Relaxed crystal structures

Co2As2O5 (P-1), relaxed in r2SCAN+U:
{"group": "P-1", "cell": {"a": 6.265, "b": 9.307, "c": 9.311, "alpha": 65.97, "beta": 78.62, "gamma": 81.98}, "sites": [["Co", "2i", 0.1023, 0.1567, 0.4135], ["Co", "2i", 0.1755, 0.5428, 0.734], ["Co", "2i", 0.3584, 0.3681, 0.0579], ["Co", "2i", 0.4021, 0.8458, 0.6089], ["As", "2i", 0.1131, 0.7476, 0.9642], ["As", "2i", 0.2373, 0.1696, 0.7208], ["As", "2i", 0.2732, 0.9874, 0.2251], ["As", "2i", 0.2851, 0.4908, 0.3906], ["O", "2i", 0.0887, 0.3873, 0.3678], ["O", "2i", 0.1161, 0.7574, 0.7667], ["O", "2i", 0.1267, 0.358, 0.9433], ["O", "2i", 0.1901, 0.9067, 0.4366], ["O", "2i", 0.2749, 0.3781, 0.6086], ["O", "2i", 0.3218, 0.5941, 0.0252], ["O", "2i", 0.3225, 0.0916, 0.571], ["O", "2i", 0.3749, 0.156, 0.2351], ["O", "2i", 0.4778, 0.6106, 0.6671], ["O", "2i", 0.4827, 0.1259, 0.8047]]}

CoAlBO4 (Pnma), relaxed in r2SCAN+U:
{"group": "Pbnm", "cell": {"a": 4.314, "b": 10.046, "c": 5.692}, "sites": [["Al", "4a", 0, 0, 0], ["Co", "4c", 0.9805, 0.2723, 0.25], ["B", "4c", 0.411, 0.0842, 0.25], ["O", "4c", 0.7422, 0.0772, 0.25], ["O", "4c", 0.2547, 0.4456, 0.25], ["O", "8d", 0.2671, 0.1464, 0.0393]]}

Co4B6O13 (I-43m), relaxed in r2SCAN+U:
{"group": "I-43m", "cell": {"a": 7.488}, "sites": [["Co", "8c", 0.1535, 0.1535, 0.1535], ["B", "12d", 0.25, 0.5, 0], ["O", "2a", 0, 0, 0], ["O", "24g", 0.1408, 0.1408, 0.4171]]}

CoB2O4 (C2/c), relaxed in r2SCAN+U:
{"group": "C2/c", "cell": {"a": 9.353, "b": 5.616, "c": 4.429, "beta": 108.42}, "sites": [["Co", "4e", 0.5, 0.8431, 0.25], ["B", "8f", 0.3135, 0.6078, 0.625], ["O", "8f", 0.3552, 0.8473, 0.5219], ["O", "8f", 0.361, 0.5869, 0.967]]}

CoSi(BO3)2 (R-3), relaxed in r2SCAN+U:
{"group": "R-3", "cell": {"a": 4.502, "c": 14.082}, "sites": [["Co", "3a", 0, 0, 0], ["Si", "3b", 0, 0, 0.5], ["B", "6c", 0, 0, 0.2392], ["O", "18f", 0.2848, -0.0379, 0.241]]}

CoB2O4 (P1), relaxed in r2SCAN+U:
{"group": "P1", "cell": {"a": 5.702, "b": 8.689, "c": 8.697, "alpha": 83.8, "beta": 70.89, "gamma": 71.02}, "sites": [["Co", "1a", 0, 0, 0], ["Co", "1a", 0.0751, 0.5005, 0.8495], ["Co", "1a", 0.3919, 0.3364, 0.1746], ["Co", "1a", 0.4888, 0.6623, 0.3372], ["Co", "1a", 0.5865, 0.8359, 0.674], ["Co", "1a", 0.9021, 0.1617, 0.5111], ["B", "1a", 0.0166, 0.6711, 0.1388], ["B", "1a", 0.2318, 0.1711, 0.7111], ["B", "1a", 0.3164, 0.0034, 0.2112], ["B", "1a", 0.374, 0.3749, 0.5086], ["B", "1a", 0.4885, 0.087, 0.9249], ["B", "1a", 0.4875, 0.5883, 0.9253], ["B", "1a", 0.4898, 0.0862, 0.4232], ["B", "1a", 0.605, 0.5032, 0.6365], ["B", "1a", 0.6605, 0.8014, 0.0081], ["B", "1a", 0.7437, 0.3002, 0.8407], ["B", "1a", 0.9601, 0.8738, 0.3404], ["B", "1a", 0.9885, 0.5875, 0.4244], ["O", "1a", 0.0766, 0.0005, 0.3373], ["O", "1a", 0.0932, 0.7245, 0.4132], ["O", "1a", 0.2025, 0.4312, 0.4042], ["O", "1a", 0.238, 0.3378, 0.675], ["O", "1a", 0.2501, 0.0938, 0.5627], ["O", "1a", 0.2585, 0.0761, 0.0618], ["O", "1a", 0.2933, 0.567, 0.0807], ["O", "1a", 0.3971, 0.5794, 0.7856], ["O", "1a", 0.436, 0.1056, 0.2668], ["O", "1a", 0.4508, 0.0669, 0.7682], ["O", "1a", 0.4892, 0.5005, 0.5116], ["O", "1a", 0.4887, 0.8363, 0.1753], ["O", "1a", 0.5223, 0.2446, 0.9432], ["O", "1a", 0.5413, 0.7449, 0.906], ["O", "1a", 0.5807, 0.226, 0.4325], ["O", "1a", 0.6837, 0.9311, 0.4447], ["O", "1a", 0.7193, 0.9504, 0.9345], ["O", "1a", 0.7262, 0.4489, 0.9181], ["O", "1a", 0.7393, 0.3365, 0.6737], ["O", "1a", 0.7791, 0.6059, 0.5817], ["O", "1a", 0.8838, 0.5974, 0.2876], ["O", "1a", 0.9003, 0.6746, 0.0115], ["O", "1a", 0.9875, 0.1746, 0.8373], ["O", "1a", 0.9885, 0.8379, 0.1738]]}

CoB2O4 (Cc), relaxed in r2SCAN+U:
{"group": "Cc", "cell": {"a": 4.216, "b": 7.704, "c": 7.257, "beta": 85.3}, "sites": [["Co", "4a", 0.047, 0.0414, 0.222], ["B", "4a", 0.5874, 0.8556, 0.0713], ["B", "4a", 0.5917, 0.1785, 0.9536], ["O", "4a", 0.431, 0.0214, 0.0363], ["O", "4a", 0.3577, 0.7164, 0.065], ["O", "4a", 0.8745, 0.8274, 0.9469], ["O", "4a", 0.7183, 0.8532, 0.2599]]}
